Relaxed point defects in TcMo11Si12Ge12 (Amm2)

Each is one defect in a periodic cell, named by the atoms that it adds and removes. Nearby atoms may have rearranged, and its site needn't be the most stable one. Unless it was free, the lattice is the bulk crystal's, which may come from another functional.

One interstitial H atom (Ge12HMo11Si12Tc), relaxed in r2SCAN with the lattice free:
37
Lattice="0.0001 0.0043 8.0086 0.0051 -6.9357 12.0093 9.2308 -0.0067 0.0001" pbc="T T T"
Ge 6.926 -0.008 0.687
Tc 0.005 -0.002 2.043
Mo 4.624 -0.011 2.042
Si 2.289 -0.011 3.296
Si 4.751 -0.14 4.63
Ge 2.312 -2.318 4.69
Ge 6.939 -2.329 4.69
Si 0.002 0 4.694
Mo 0.006 -2.301 6.032
Mo 4.619 -2.317 6.03
Mo 2.301 0 5.975
Mo 6.932 -0.003 5.968
Si 2.313 -2.289 7.306
Si 6.93 -2.317 7.314
Ge 4.632 -0.013 7.328
Ge 6.928 -4.628 8.696
Ge 2.234 -4.543 8.662
Si 4.623 -2.31 8.691
Si 9.227 -2.309 8.694
Mo 0.005 -4.631 10.039
Mo 4.625 -4.618 10.045
Mo 2.299 -2.3 9.976
Mo 6.939 -2.307 9.973
Si 2.3 -4.619 11.332
Si 6.931 -4.632 11.321
Ge 0.005 -2.314 11.314
Ge 4.612 -2.343 11.3
Ge 2.321 -6.933 12.703
Si 0.007 -4.622 12.697
Si 4.619 -4.634 12.705
Mo 2.302 -4.632 13.985
Mo 6.941 -4.639 13.977
Si 6.967 -6.937 15.301
Ge 4.631 -4.622 15.31
Ge 9.214 -4.625 15.305
H 3.62 -5.915 17.182
Ge 0.01 -6.931 19.322
